Relaxed crystal structures

Gd2Te3 (Pnma), relaxed in r2SCAN:
{"group": "Pnma", "cell": {"a": 12.091, "b": 4.336, "c": 11.962}, "sites": [["Gd", "4c", 0.0163, 0.25, 0.1875], ["Gd", "4c", 0.1948, 0.25, 0.4993], ["Te", "4c", 0.1182, 0.25, 0.9437], ["Te", "4c", 0.2764, 0.25, 0.1947], ["Te", "4c", 0.4563, 0.25, 0.8753]]}

Gd3ScO6 (Cmc21), relaxed in r2SCAN:
{"group": "Cmc2_1", "cell": {"a": 9.06, "b": 11.09, "c": 5.596}, "sites": [["Gd", "4a", 0, 0.1033, 0], ["Gd", "8b", 0.1993, 0.3876, 0.0514], ["Sc", "4a", 0, 0.3392, 0.5675], ["O", "4a", 0, 0.2777, 0.2268], ["O", "4a", 0, 0.4825, 0.8235], ["O", "8b", 0.1547, 0.25, 0.7415], ["O", "8b", 0.1599, 0.0136, 0.2742]]}
